Relaxed structures: F-43m BeTe(110) on R-3c AlF3(10-14)

3 cells of BeTe(110) on 2 of AlF3(10-14), with [1-1-2] along [20-2-1]; the film is strained by +0.2% and −1.9% in the plane and +0.5% along its normal. The learned potential PET-MAD placed the film on the substrate, for up to three pairs of terminations. DFT then relaxed up to 6 Å on each side of the interface, with the rest of the substrate held and the rest of the film rigid, and the same atoms of each slab alone.

The interface (32 Al, 30 Be, 96 F and 30 Te atoms), relaxed in r2SCAN+rVV10:
188
Lattice="0 6.9255 0 -9.5902 0 0 0 0 53.76" pbc="T T F"
F -6.472 4.708 7.041
F -1.677 4.708 7.041
F -7.95 1.26 7.062
F -3.155 1.26 7.062
Al -7.239 1.037 8.531
Al -2.444 1.037 8.531
Al -7.151 4.495 8.527
Al -2.356 4.495 8.527
F -6.693 2.756 8.631
F -1.898 2.756 8.631
F -7.683 6.22 8.629
F -2.888 6.22 8.629
F -5.718 0.62 9.39
F -0.922 0.62 9.39
F -8.667 4.078 9.389
F -3.872 4.078 9.389
F -8.187 1.332 9.999
F -3.392 1.332 9.999
F -6.195 4.795 9.99
F -1.4 4.795 9.99
Al -4.818 0.869 10.957
Al -0.022 0.869 10.957
F -5.299 2.608 10.978
F -0.504 2.608 10.978
Al -9.569 4.331 10.955
Al -4.774 4.331 10.955
F -9.09 6.071 10.977
F -4.295 6.071 10.977
F -6.269 0.449 11.922
F -1.473 0.449 11.922
F -8.12 3.911 11.924
F -3.325 3.911 11.924
F -8.658 1.129 12.474
F -3.863 1.129 12.474
F -5.729 4.591 12.472
F -0.934 4.591 12.472
Al -7.193 0.713 13.451
Al -2.398 0.713 13.451
F -6.708 2.445 13.451
F -1.913 2.445 13.451
Al -7.193 4.176 13.451
Al -2.398 4.176 13.451
F -7.677 5.907 13.451
F -2.882 5.907 13.451
F -5.752 0.306 14.446
F -0.957 0.306 14.446
F -8.634 3.769 14.446
F -3.839 3.769 14.446
F -8.149 0.977 14.95
F -3.354 0.977 14.95
F -6.236 4.44 14.95
F -1.441 4.44 14.95
Al -4.795 0.571 15.945
Al 0 0.571 15.945
F -5.28 2.302 15.945
F -0.484 2.302 15.945
Al -4.795 4.033 15.945
Al 0 4.033 15.945
F -9.106 5.765 15.945
F -4.311 5.765 15.945
F -6.236 0.164 16.94
F -1.441 0.164 16.94
F -8.149 3.627 16.94
F -3.354 3.627 16.94
F -8.634 0.835 17.445
F -3.839 0.835 17.445
F -5.752 4.298 17.445
F -0.957 4.298 17.445
Al -7.193 0.428 18.44
Al -2.398 0.428 18.44
F -6.708 2.159 18.44
F -1.913 2.159 18.44
Al -7.193 3.891 18.44
Al -2.398 3.891 18.44
F -7.677 5.622 18.44
F -2.882 5.622 18.44
F -5.752 0.021 19.435
F -0.957 0.021 19.435
F -8.634 3.484 19.435
F -3.839 3.484 19.435
F -8.149 0.692 19.939
F -3.354 0.692 19.939
F -6.236 4.155 19.939
F -1.441 4.155 19.939
Al -4.795 0.285 20.934
Al 0 0.285 20.934
F -5.28 2.017 20.934
F -0.484 2.017 20.934
Al -4.795 3.748 20.934
Al 0 3.748 20.934
F -9.106 5.479 20.934
F -4.311 5.479 20.934
F -6.273 6.811 21.846
F -8.145 3.341 21.905
F -3.357 3.35 21.961
F -1.431 6.792 21.979
F -8.632 0.557 22.432
F -5.74 4.027 22.445
F -3.849 0.546 22.453
F -0.926 4.005 22.452
Al -7.154 0.144 23.384
F -6.69 1.887 23.36
F -1.889 1.864 23.433
Al -7.208 3.618 23.393
F -7.688 5.353 23.418
Al -2.431 0.138 23.486
Al -2.352 3.588 23.453
F -2.851 5.306 23.463
F -5.661 6.566 24.212
F -8.622 3.315 24.437
F -3.742 2.989 24.476
F -0.985 6.846 24.538
F -8.058 0.524 24.907
F -6.267 3.763 24.92
F -3.388 0.254 25.021
F -1.407 3.896 24.975
F -5.35 1.528 25.794
Al -4.867 3.243 25.795
F -4.257 4.906 25.805
Al -9.476 0.23 25.907
F -9.169 5.443 25.867
Al -4.956 6.615 25.899
F -0.214 1.944 26.027
Al -9.491 3.699 25.979
F -6.439 6.049 26.492
F -7.973 3.772 26.954
F -0.954 0.038 27.286
F -4.684 3.053 27.513
Te -7.447 1.394 28.547
Be -8.229 3.645 28.529
Te -1.105 3.97 28.467
Te -4.025 6.664 28.479
Be -1.63 6.357 28.567
Be -5.064 1.949 28.664
Te -7.333 5.053 30.417
Be -4.925 5.284 30.446
Be -8.096 0.431 30.596
Te -0.91 0.531 30.597
Be -1.751 2.803 30.554
Te -4.155 2.976 30.627
Te -7.338 1.668 32.543
Be -8.091 3.985 32.492
Te -0.93 4.011 32.511
Be -1.752 6.308 32.544
Te -4.165 6.358 32.507
Be -4.943 1.733 32.558
Be -8.121 0.548 34.525
Te -0.947 0.547 34.524
Te -4.144 2.856 34.524
Be -1.728 2.857 34.525
Te -7.341 5.164 34.524
Be -4.924 5.165 34.525
Te -7.341 1.702 36.531
Be -4.924 1.703 36.531
Be -8.121 4.011 36.531
Te -0.947 4.01 36.531
Te -4.144 6.319 36.531
Be -1.728 6.32 36.531
Be -8.121 0.548 38.538
Te -0.947 0.547 38.537
Te -4.144 2.856 38.537
Be -1.728 2.857 38.538
Te -7.341 5.164 38.537
Be -4.924 5.165 38.538
Te -7.341 1.702 40.544
Be -4.924 1.703 40.544
Be -8.121 4.011 40.544
Te -0.947 4.01 40.544
Te -4.144 6.319 40.544
Be -1.728 6.32 40.544
Be -8.13 0.539 42.521
Te -0.955 0.538 42.55
Te -4.152 2.846 42.55
Be -1.736 2.848 42.521
Te -7.348 5.155 42.55
Be -4.933 5.156 42.521
Te -7.344 1.704 44.517
Te -0.95 4.012 44.517
Te -4.147 6.321 44.517
Be -4.922 1.715 44.608
Be -8.118 4.024 44.608
Be -1.725 6.332 44.608
Be -8.367 0.21 46.054
Be -1.974 2.519 46.054
Be -5.171 4.827 46.054
Te -1.025 0.456 46.704
Te -4.222 2.764 46.704
Te -7.419 5.073 46.704

The strained slab of F-43m BeTe(110) alone (30 Be and 30 Te atoms), relaxed in r2SCAN+rVV10:
60
Lattice="0 6.9255 0 -9.5902 0 0 0 0 32" pbc="T T F"
Te -7.373 1.623 6.83
Te -0.979 3.932 6.831
Te -4.176 6.24 6.829
Be -5.124 1.379 7.484
Be -8.32 3.688 7.483
Be -1.928 5.997 7.479
Be -8.073 0.574 8.926
Be -1.681 2.882 8.927
Be -4.876 5.191 8.925
Te -0.905 0.562 9.014
Te -4.103 2.872 9.017
Te -7.297 5.18 9.015
Te -7.301 1.708 10.983
Be -4.884 1.71 11.014
Be -8.082 4.019 11.013
Te -0.909 4.016 10.983
Te -4.106 6.323 10.983
Be -1.69 6.329 11.013
Be -8.075 0.563 12.992
Te -0.901 0.562 12.992
Te -4.098 2.87 12.992
Be -1.681 2.872 12.992
Te -7.295 5.179 12.992
Be -4.878 5.18 12.992
Te -7.295 1.716 14.998
Be -4.878 1.717 14.999
Be -8.075 4.026 14.999
Te -0.901 4.024 14.998
Te -4.098 6.333 14.998
Be -1.681 6.334 14.999
Be -8.075 0.563 17.005
Te -0.901 0.562 17.005
Te -4.098 2.87 17.005
Be -1.681 2.872 17.005
Te -7.295 5.179 17.005
Be -4.878 5.18 17.005
Te -7.295 1.716 19.011
Be -4.878 1.717 19.012
Be -8.075 4.026 19.012
Te -0.901 4.024 19.011
Te -4.098 6.333 19.011
Be -1.681 6.334 19.012
Be -8.084 0.554 20.988
Te -0.909 0.552 21.017
Te -4.106 2.861 21.017
Be -1.69 2.862 20.988
Te -7.302 5.169 21.017
Be -4.887 5.171 20.988
Te -7.298 1.718 22.985
Te -0.904 4.027 22.985
Te -4.101 6.335 22.985
Be -4.876 1.73 23.075
Be -8.072 4.038 23.075
Be -1.679 6.347 23.075
Be -8.321 0.225 24.521
Be -1.928 2.533 24.521
Be -5.125 4.842 24.521
Te -0.979 0.47 25.171
Te -4.176 2.779 25.171
Te -7.373 5.087 25.171

The interface (32 Al, 30 Be, 96 F and 30 Te atoms), relaxed in r2SCAN+rVV10:
188
Lattice="0 6.9255 0 -9.5902 0 0 0 0 53.76" pbc="T T F"
F -7.52 1.108 6.977
F -2.725 1.108 6.977
F -6.388 4.782 7.214
F -1.593 4.782 7.214
Al -7.21 1 8.587
Al -2.415 1 8.587
Al -7.179 4.502 8.644
Al -2.384 4.502 8.644
F -6.757 2.754 8.707
F -1.961 2.754 8.707
F -7.77 6.205 8.727
F -2.975 6.205 8.727
F -5.715 0.606 9.482
F -0.92 0.606 9.482
F -8.711 4.073 9.481
F -3.915 4.073 9.481
F -8.21 1.327 10.034
F -3.415 1.327 10.034
F -6.23 4.785 10.114
F -1.435 4.785 10.114
Al -4.813 0.862 11.047
Al -0.018 0.862 11.047
F -5.307 2.594 11.065
F -0.512 2.594 11.065
Al -9.578 4.321 11.057
Al -4.783 4.321 11.057
F -9.1 6.06 11.079
F -4.305 6.06 11.079
F -6.276 0.455 12.014
F -1.481 0.455 12.014
F -8.109 3.909 12.016
F -3.314 3.909 12.016
F -8.633 1.135 12.545
F -3.838 1.135 12.545
F -5.738 4.587 12.57
F -0.943 4.587 12.57
Al -7.193 0.713 13.55
Al -2.398 0.713 13.55
F -6.708 2.445 13.55
F -1.913 2.445 13.55
Al -7.193 4.176 13.55
Al -2.398 4.176 13.55
F -7.677 5.907 13.55
F -2.882 5.907 13.55
F -5.752 0.306 14.546
F -0.957 0.306 14.546
F -8.634 3.769 14.546
F -3.839 3.769 14.546
F -8.149 0.977 15.05
F -3.354 0.977 15.05
F -6.236 4.44 15.05
F -1.441 4.44 15.05
Al -4.795 0.571 16.045
Al 0 0.571 16.045
F -5.28 2.302 16.045
F -0.484 2.302 16.045
Al -4.795 4.033 16.045
Al 0 4.033 16.045
F -9.106 5.765 16.045
F -4.311 5.765 16.045
F -6.236 0.164 17.04
F -1.441 0.164 17.04
F -8.149 3.627 17.04
F -3.354 3.627 17.04
F -8.634 0.835 17.544
F -3.839 0.835 17.544
F -5.752 4.298 17.544
F -0.957 4.298 17.544
Al -7.193 0.428 18.539
Al -2.398 0.428 18.539
F -6.708 2.159 18.539
F -1.913 2.159 18.539
Al -7.193 3.891 18.539
Al -2.398 3.891 18.539
F -7.677 5.622 18.539
F -2.882 5.622 18.539
F -5.752 0.021 19.534
F -0.957 0.021 19.534
F -8.634 3.484 19.534
F -3.839 3.484 19.534
F -8.149 0.692 20.038
F -3.354 0.692 20.038
F -6.236 4.155 20.038
F -1.441 4.155 20.038
Al -4.795 0.285 21.033
Al 0 0.285 21.033
F -5.28 2.017 21.033
F -0.484 2.017 21.033
Al -4.795 3.748 21.033
Al 0 3.748 21.033
F -9.106 5.479 21.033
F -4.311 5.479 21.033
F -8.161 3.333 22.046
F -3.304 3.356 21.963
F -6.25 6.816 22.048
F -1.426 6.772 22.019
F -3.82 0.531 22.536
F -5.766 3.994 22.538
F -0.933 4.035 22.545
F -8.684 0.562 22.556
Al -7.266 0.138 23.535
Al -2.337 0.138 23.514
F -6.762 1.868 23.547
F -1.853 1.863 23.465
Al -2.38 3.598 23.507
F -7.718 5.323 23.496
F -2.852 5.349 23.542
Al -7.206 3.606 23.562
F -3.93 3.277 24.323
F -5.823 6.689 24.531
F -8.624 3.14 24.582
F -0.996 6.568 24.624
F -3.269 0.585 24.995
F -8.192 0.248 25.085
F -1.444 3.761 25.056
F -6.258 4.005 25.075
Al -4.736 0.236 25.811
F -5.492 1.848 25.813
F -4.306 5.394 25.834
Al -4.716 3.569 25.925
F -0.445 1.539 26.038
Al -0.024 3.285 26.09
F -9.185 5.037 26.133
Al -0.036 6.741 26.172
F -3.381 2.853 26.64
F -8.115 3.091 27.121
F -1.448 6.231 27.282
F -4.487 0.513 27.494
Te -7.81 0.284 28.445
Be -2.028 5.318 28.511
Be -8.41 2.663 28.624
Te -1.199 3.024 28.633
Te -4.535 4.742 28.693
Be -5.313 0.068 28.758
Te -4.509 1.456 30.62
Be -2.087 1.651 30.562
Te -7.639 3.851 30.605
Be -8.475 6.154 30.556
Te -1.296 6.299 30.607
Be -5.256 3.754 30.712
Te -7.685 0.388 32.571
Be -5.27 0.363 32.629
Be -8.469 2.705 32.583
Te -1.297 2.756 32.58
Te -4.472 4.995 32.629
Be -2.07 5.065 32.586
Te -4.486 1.559 34.593
Be -2.07 1.561 34.594
Te -7.683 3.868 34.593
Be -5.267 3.869 34.594
Be -8.463 6.178 34.594
Te -1.29 6.176 34.593
Te -7.683 0.405 36.6
Be -5.267 0.406 36.6
Be -8.463 2.715 36.6
Te -1.29 2.714 36.6
Te -4.486 5.022 36.6
Be -2.07 5.024 36.6
Te -4.486 1.559 38.606
Be -2.07 1.561 38.607
Te -7.683 3.868 38.606
Be -5.267 3.869 38.607
Be -8.463 6.178 38.607
Te -1.29 6.176 38.606
Te -7.683 0.405 40.613
Be -5.267 0.406 40.614
Be -8.463 2.715 40.614
Te -1.29 2.714 40.613
Te -4.486 5.022 40.613
Be -2.07 5.024 40.614
Te -4.494 1.55 42.619
Be -2.079 1.552 42.59
Te -7.691 3.858 42.619
Be -5.275 3.86 42.59
Be -8.472 6.168 42.59
Te -1.297 6.167 42.619
Te -7.686 0.407 44.587
Te -1.293 2.716 44.587
Te -4.49 5.024 44.587
Be -5.264 0.419 44.677
Be -8.461 2.727 44.677
Be -2.067 5.036 44.677
Be -2.316 1.223 46.123
Be -5.513 3.531 46.123
Be -8.71 5.84 46.123
Te -4.564 1.468 46.773
Te -7.761 3.776 46.773
Te -1.368 6.085 46.773

The interface (32 Al, 30 Be, 96 F and 30 Te atoms), relaxed in r2SCAN+rVV10:
188
Lattice="0 6.9255 0 -9.5902 0 0 0 0 53.76" pbc="T T F"
F -6.757 4.646 6.905
F -1.962 4.646 6.905
F -7.797 1.227 6.969
F -3.002 1.227 6.969
Al -7.208 1.037 8.491
Al -2.413 1.037 8.491
Al -7.195 4.486 8.477
Al -2.4 4.486 8.477
F -6.684 2.761 8.61
F -1.889 2.761 8.61
F -7.676 6.227 8.612
F -2.881 6.227 8.612
F -5.688 0.613 9.341
F -0.893 0.613 9.341
F -8.696 4.066 9.34
F -3.901 4.066 9.34
F -8.18 1.341 9.949
F -3.385 1.341 9.949
F -6.202 4.793 9.924
F -1.407 4.793 9.924
Al -4.807 0.867 10.911
Al -0.012 0.867 10.911
F -5.296 2.601 10.941
F -0.501 2.601 10.941
Al -9.583 4.33 10.904
Al -4.788 4.33 10.904
F -9.085 6.068 10.927
F -4.29 6.068 10.927
F -6.263 0.432 11.874
F -1.468 0.432 11.874
F -8.129 3.917 11.882
F -3.334 3.917 11.882
F -8.654 1.127 12.424
F -3.858 1.127 12.424
F -5.746 4.591 12.412
F -0.951 4.591 12.412
Al -7.193 0.713 13.402
Al -2.398 0.713 13.402
F -6.708 2.445 13.402
F -1.913 2.445 13.402
Al -7.193 4.176 13.402
Al -2.398 4.176 13.402
F -7.677 5.907 13.402
F -2.882 5.907 13.402
F -5.752 0.306 14.397
F -0.957 0.306 14.397
F -8.634 3.769 14.397
F -3.839 3.769 14.397
F -8.149 0.977 14.901
F -3.354 0.977 14.901
F -6.236 4.44 14.901
F -1.441 4.44 14.901
Al -4.795 0.571 15.896
Al 0 0.571 15.896
F -5.28 2.302 15.896
F -0.484 2.302 15.896
Al -4.795 4.033 15.896
Al 0 4.033 15.896
F -9.106 5.765 15.896
F -4.311 5.765 15.896
F -6.236 0.164 16.891
F -1.441 0.164 16.891
F -8.149 3.627 16.891
F -3.354 3.627 16.891
F -8.634 0.835 17.395
F -3.839 0.835 17.395
F -5.752 4.298 17.395
F -0.957 4.298 17.395
Al -7.193 0.428 18.39
Al -2.398 0.428 18.39
F -6.708 2.159 18.39
F -1.913 2.159 18.39
Al -7.193 3.891 18.39
Al -2.398 3.891 18.39
F -7.677 5.622 18.39
F -2.882 5.622 18.39
F -5.752 0.021 19.386
F -0.957 0.021 19.386
F -8.634 3.484 19.386
F -3.839 3.484 19.386
F -8.149 0.692 19.89
F -3.354 0.692 19.89
F -6.236 4.155 19.89
F -1.441 4.155 19.89
Al -4.795 0.285 20.885
Al 0 0.285 20.885
F -5.28 2.017 20.885
F -0.484 2.017 20.885
Al -4.795 3.748 20.885
Al 0 3.748 20.885
F -9.106 5.479 20.885
F -4.311 5.479 20.885
F -8.204 3.325 21.909
F -6.207 6.811 21.892
F -3.451 3.353 22.037
F -1.38 6.813 21.999
F -5.838 4.091 22.246
F -8.614 0.592 22.341
F -3.808 0.536 22.425
F -1.015 3.986 22.391
Al -7.199 0.179 23.342
F -6.703 1.903 23.315
Al -7.174 3.657 23.315
F -7.708 5.388 23.325
Al -2.354 0.169 23.491
F -1.916 1.907 23.492
Al -2.441 3.629 23.521
F -2.878 5.374 23.479
F -5.839 6.636 24.444
F -8.479 3.409 24.513
F -5.994 3.915 24.55
F -3.689 3.193 24.742
F -0.996 6.819 24.685
F -8.171 0.511 24.768
F -1.339 4.072 24.904
F -3.345 0.35 25.015
F -0.291 2.021 25.85
F -5.329 1.607 25.879
Al -9.523 3.757 25.888
Al -4.802 6.873 25.862
F -4.591 5.144 25.965
F -9.034 5.449 26.042
Al -9.375 0.316 26.057
Al -5.202 3.399 26.061
F -6.804 3.39 26.707
F -8.005 0.933 27.115
F -0.68 3.82 27.471
F -4.618 6.842 27.601
Te -1.083 0.672 28.525
Te -3.97 3.429 28.505
Be -1.524 3.126 28.623
Be -8.184 0.683 28.684
Te -7.291 5.431 28.814
Be -4.935 5.753 28.787
Te -7.269 2.025 30.563
Be -4.845 2.131 30.554
Be -8.021 4.318 30.747
Te -0.856 4.264 30.69
Be -1.669 6.546 30.682
Te -4.054 6.749 30.754
Be -8.009 0.889 32.621
Te -0.842 0.859 32.629
Te -4.087 3.218 32.622
Be -1.67 3.158 32.674
Te -7.26 5.499 32.705
Be -4.864 5.523 32.687
Te -7.258 2.036 34.656
Be -4.842 2.037 34.657
Be -8.039 4.345 34.657
Te -0.865 4.344 34.656
Te -4.061 6.653 34.656
Be -1.645 6.654 34.657
Be -8.039 0.883 36.663
Te -0.865 0.881 36.663
Te -4.061 3.19 36.663
Be -1.645 3.191 36.663
Te -7.258 5.498 36.663
Be -4.842 5.5 36.663
Te -7.258 2.036 38.669
Be -4.842 2.037 38.67
Be -8.039 4.345 38.67
Te -0.865 4.344 38.669
Te -4.061 6.653 38.669
Be -1.645 6.654 38.67
Be -8.039 0.883 40.676
Te -0.865 0.881 40.676
Te -4.061 3.19 40.676
Be -1.645 3.191 40.676
Te -7.258 5.498 40.676
Be -4.842 5.5 40.676
Te -7.266 2.026 42.681
Be -4.85 2.028 42.653
Be -8.047 4.336 42.653
Te -0.872 4.335 42.681
Te -4.069 6.643 42.681
Be -1.654 6.645 42.653
Te -0.868 0.883 44.649
Te -4.065 3.192 44.649
Te -7.261 5.5 44.649
Be -8.036 0.895 44.739
Be -1.643 3.204 44.739
Be -4.839 5.512 44.739
Be -5.088 1.699 46.185
Be -8.285 4.007 46.185
Be -1.891 6.316 46.185
Te -7.336 1.944 46.836
Te -0.943 4.253 46.836
Te -4.139 6.561 46.836
